Relaxed surfaces of NiTePd (P4/nmm)

Miller indices refer to the conventional cell with roughly a = 4.0 Å, c = 6.2 Å. A slab's termination, or an adsorbate's site, needn't be the most stable one. Unless it was free, the lattice is the bulk crystal's, which may come from another functional.

A (001) slab (6 Ni, 6 Pd and 6 Te atoms), relaxed in r2SCAN+rVV10:
18
Lattice="4.0273 0 0 0 4.0273 0 0 0 30.1158" pbc="T T F"
Te 1.007 1.007 7.206
Pd 3.02 3.02 7.23
Ni 3.02 1.007 8.903
Ni 1.007 3.02 8.903
Te 3.02 3.02 10.545
Pd 1.007 1.007 10.65
Pd 3.02 3.02 13.301
Te 1.007 1.007 13.422
Ni 3.02 1.007 15.058
Ni 1.007 3.02 15.058
Te 3.02 3.02 16.694
Pd 1.007 1.007 16.815
Pd 3.02 3.02 19.465
Te 1.007 1.007 19.571
Ni 3.02 1.007 21.213
Ni 1.007 3.02 21.213
Pd 1.007 1.007 22.886
Te 3.02 3.02 22.909

A (100) slab (16 Ni, 16 Pd and 16 Te atoms), relaxed in r2SCAN+rVV10 with the first 18 atoms held:
48
Lattice="4.0273 0 0 0 12.3145 0 0 0 30.3892" pbc="T T F"
Ni 3.02 0 13.181
Pd 1.007 1.761 13.181
Te 1.007 4.521 13.181
Ni 3.02 6.157 13.181
Pd 1.007 7.918 13.181
Te 1.007 10.679 13.181
Ni 1.007 0 15.195
Te 3.02 1.636 15.195
Pd 3.02 4.397 15.195
Ni 1.007 6.157 15.195
Te 3.02 7.793 15.195
Pd 3.02 10.554 15.195
Ni 3.02 0 17.208
Pd 1.007 1.761 17.208
Te 1.007 4.521 17.208
Ni 3.02 6.157 17.208
Pd 1.007 7.918 17.208
Te 1.007 10.679 17.208
Te 3.02 1.933 6.935
Ni 1.007 0.847 7.698
Te 1.007 5.816 8.349
Pd 3.02 3.998 8.537
Te 1.007 11.003 8.876
Ni 3.02 0.403 9.061
Pd 1.007 8.374 9.594
Pd 1.007 2.502 9.695
Ni 3.02 6.292 9.681
Pd 3.02 10.542 10.656
Ni 1.007 6.054 11.124
Ni 1.007 12.249 11.122
Te 3.02 1.586 11.244
Pd 3.02 4.235 11.263
Te 3.02 7.984 11.38
Te 3.02 1.827 19.01
Te 3.02 7.743 19.145
Pd 3.02 10.392 19.126
Ni 1.007 6.091 19.267
Ni 1.007 12.212 19.265
Pd 3.02 4.385 19.733
Ni 3.02 0.135 20.708
Pd 1.007 8.66 20.695
Pd 1.007 2.217 20.795
Ni 3.02 6.561 21.328
Te 1.007 4.846 21.513
Pd 3.02 10.156 21.853
Te 1.007 11.973 22.041
Ni 1.007 7.004 22.691
Te 3.02 8.09 23.455

A (201) slab (12 Ni, 12 Pd and 12 Te atoms), relaxed in r2SCAN+rVV10 with the first 14 atoms held:
36
Lattice="4.0273 0 0 0 12.9563 0 0 0 25.7634" pbc="T T F"
Ni 1.007 4.913 10.968
Ni 3.02 11.392 10.968
Pd 3.02 6.587 11.515
Te 1.007 12.946 11.476
Pd 1.007 2.614 12.334
Te 3.02 9.211 12.373
Ni 3.02 4.287 12.882
Ni 1.007 10.766 12.882
Te 1.007 5.842 13.39
Pd 3.02 12.439 13.429
Pd 1.007 8.466 14.248
Te 3.02 2.107 14.287
Ni 1.007 3.662 14.796
Ni 3.02 10.14 14.796
Te 1.007 1.085 7.337
Ni 3.02 12.651 7.484
Te 1.007 6.26 8.347
Te 3.02 10.455 8.589
Pd 1.007 3.365 8.764
Ni 1.007 12.034 8.983
Pd 3.02 7.902 9.191
Ni 3.02 5.306 9.335
Pd 3.02 0.841 9.739
Pd 1.007 9.603 10.391
Te 3.02 3.27 10.593
Te 1.007 11.783 15.17
Pd 3.02 5.45 15.373
Pd 1.007 1.256 16.025
Ni 1.007 9.747 16.429
Pd 1.007 7.152 16.573
Ni 3.02 3.019 16.78
Pd 3.02 11.688 16.999
Te 1.007 4.598 17.175
Te 3.02 8.793 17.417
Ni 1.007 2.402 18.279
Te 3.02 1.012 18.426
